Relaxed surfaces of W12S24Mg9Br16O2H2 (P3)

Miller indices refer to the conventional cell with roughly a = 11.0 Å, c = 13.8 Å. A slab's termination, or an adsorbate's site, needn't be the most stable one. Unless it was free, the lattice is the bulk crystal's, which may come from another functional.

A (0001) slab (16 Br, 2 H, 9 Mg, 2 O, 24 S and 12 W atoms), relaxed in r2SCAN with the first 21 atoms held:
65
Lattice="11.0799 0 0 -5.5399 9.5954 0 0 0 24.9778" pbc="T T F"
S 7.387 0 10.483
S -0.922 1.601 10.479
S 4.614 1.599 10.477
S 1.847 3.198 10.483
S 7.388 3.196 10.477
S -0.926 4.798 10.477
S 4.618 4.8 10.477
S -3.693 6.397 10.483
S 1.848 6.394 10.477
S -0.922 7.999 10.477
S 4.614 7.996 10.479
S -3.692 9.594 10.479
Br 5.541 1.004 14.241
Br 0.002 4.217 14.21
Br 3.639 4.294 14.241
Br 7.439 4.297 14.241
Br -1.889 7.485 14.21
Br 1.887 7.489 14.21
Br 1.876 1.084 14.347
Br 9.203 1.083 14.347
Br 5.541 7.429 14.347
S 1.846 -0.001 7.372
S 7.387 0 7.373
S -0.922 1.599 7.372
S 4.616 1.6 7.371
S 1.846 3.198 7.373
S 7.386 3.197 7.371
S -0.924 4.799 7.371
S 4.618 4.798 7.371
S -3.694 6.398 7.373
S 1.846 6.396 7.371
S -0.922 7.996 7.371
S 4.616 7.997 7.372
W 3.693 0 8.924
W 9.233 0.001 8.927
W 0.924 1.599 8.927
W 6.463 1.598 8.926
W -1.847 3.198 8.924
W 3.693 3.2 8.926
W 0.923 4.797 8.925
W 6.464 4.798 8.926
W -1.847 6.398 8.925
W 3.694 6.397 8.924
W -4.617 7.996 8.927
W 0.925 7.996 8.925
Mg 0.001 2.128 15.836
Mg 3.857 2.227 15.816
Mg 7.222 2.227 15.816
Mg 5.54 5.141 15.816
Mg -1.692 5.42 15.795
Mg 1.692 5.42 15.795
Mg 0 8.35 15.795
Mg -3.698 8.531 15.836
Mg 3.697 8.532 15.836
O 5.54 3.198 16.634
O 0 6.397 16.599
Br 0 0 17.421
Br -1.872 3.262 17.373
Br 1.872 3.262 17.375
Br -3.651 6.343 17.375
Br 3.651 6.344 17.373
Br -1.779 9.585 17.373
Br 1.779 9.585 17.375
H 5.54 3.198 17.599
H 0 6.397 17.563

A (0001) slab (16 Br, 2 H, 9 Mg, 2 O, 24 S and 12 W atoms), relaxed in r2SCAN with the first 23 atoms held:
65
Lattice="11.0799 0 0 -5.5399 9.5954 0 0 0 24.7892" pbc="T T F"
O 5.54 3.198 9.803
O 0 6.397 9.766
Br -1.871 3.26 10.535
Br 1.872 3.263 10.525
Br -3.65 6.343 10.525
Br 3.652 6.345 10.535
Br -1.781 9.585 10.535
Br 1.778 9.585 10.525
Br 0 0 10.585
H 0 6.397 10.732
H 5.54 3.198 10.768
S 1.845 -0.001 14.307
S 7.388 0 14.314
S -0.922 1.598 14.307
S 4.617 1.601 14.306
S 1.846 3.197 14.314
S 7.385 3.197 14.306
S -0.923 4.8 14.306
S 4.619 4.797 14.306
S -3.694 6.398 14.314
S 1.845 6.396 14.306
S -0.922 7.995 14.306
S 4.617 7.998 14.307
Br 5.539 1.004 7.401
Br 0 4.217 7.368
Br 3.64 4.296 7.401
Br 7.441 4.295 7.401
Br -1.888 7.487 7.368
Br 1.888 7.487 7.368
Br 1.876 1.083 7.511
Br 9.204 1.083 7.511
Br 5.54 7.429 7.511
Mg -0.001 2.128 8.994
Mg 3.861 2.228 8.978
Mg 7.22 2.229 8.978
Mg 5.539 5.138 8.978
Mg -1.688 5.42 8.955
Mg 1.69 5.423 8.955
Mg -0.002 8.348 8.955
Mg -3.696 8.532 8.994
Mg 3.697 8.531 8.994
W 3.693 0 15.859
W 9.234 0 15.863
W 0.923 1.598 15.863
W 6.463 1.599 15.863
W -1.846 3.198 15.859
W 3.693 3.199 15.863
W 0.923 4.797 15.863
W 6.464 4.798 15.863
W -1.847 6.397 15.863
W 3.694 6.397 15.859
W -4.617 7.997 15.863
W 0.924 7.996 15.863
S 1.848 0 17.416
S 7.387 0 17.418
S -0.924 1.601 17.416
S 4.616 1.598 17.415
S 1.846 3.198 17.418
S 7.388 3.198 17.415
S -0.924 4.797 17.415
S 4.616 4.799 17.415
S -3.693 6.397 17.418
S 1.848 6.397 17.415
S -0.924 7.998 17.415
S 4.616 7.995 17.416
